Crystal record: Fr2NaAsBr6 (Fm-3m)

The starting structure is a guess, made by putting other elements into another crystal's structure, with its cell estimated from like compounds, by learned potentials and a fit to DFT's volumes.

We optimised the atoms and lattice with plane-wave HSE06 in our DFT code, keeping the symmetry. We then ran r2SCAN+D3(BJ)+SOC (our DFT code) on the result. For comparison we relaxed it with r2SCAN (our DFT code) and the machine-learned potential PET-MAD-S 1.6+D3(BJ).

Computing times, on virtual CPUs of a shared AMD EPYC server
Method | k-points | One run
HSE06 (our DFT code) | 4×4×4 | 61 s on 4 CPUs
HSE06 (VASP) | 2×2×2 | not given
r2SCAN (our DFT code) | 4×4×4 | 27 s on 1 CPU
r2SCAN+D3(BJ)+SOC (our DFT code) | 4×4×4 | 37 s on 2 CPUs
HSE12 (VASP) | 2×2×2 | not given
PET-MAD-S 1.6+D3(BJ) | n/a | under 1 s on 1 CPU
One run is the wall time to compute the 10-atom cell from scratch, at fixed geometry with those k-points, plus any analysis of its bands, orbitals and charges, which differs between methods. Semilocal runs correct the energies, forces and stresses of HSE06 (VASP) for a coarse k-mesh, and a single run's time leaves them out.

The formation energy's elemental references include the Br2 molecule.

Property | Method and value
Band gap (eV) | HSE06 gives 3.21, r2SCAN gives 2.74, r2SCAN+D3(BJ)+SOC gives 2.71
Formation energy (eV/atom) | HSE06 gives −1.344, r2SCAN gives −1.494, PET-MAD-S 1.6+D3(BJ) gives −1.600
Volume per atom (Å³) | HSE06 gives 35.63, r2SCAN gives 34.94, PET-MAD-S 1.6+D3(BJ) gives 33.24
Bulk modulus (GPa) | PET-MAD-S 1.6+D3(BJ) gives 24
Harmonic-mean electron mass (m_e) | r2SCAN gives 0.430, r2SCAN+D3(BJ)+SOC gives 0.435
Harmonic-mean hole mass (m_e) | r2SCAN gives 1.83, r2SCAN+D3(BJ)+SOC gives 2.18
Shear modulus (GPa) | PET-MAD-S 1.6+D3(BJ) gives 13

In HSE06 the gap is indirect.

At 0 K, PBEsol in our DFT code finds no imaginary vibration at the zone centre.

Cubic, Fm-3m (No. 225), with a = 11.254 Å
Na 4a (0, 0, 0)
As 4b (0, 0, 1/2)
Br 24e (0, 0, 0.2644)
Fr 8c (1/4, 1/4, 1/4)

Na has 6 Br at 2.98 Å; As has 6 Br at 2.65 Å.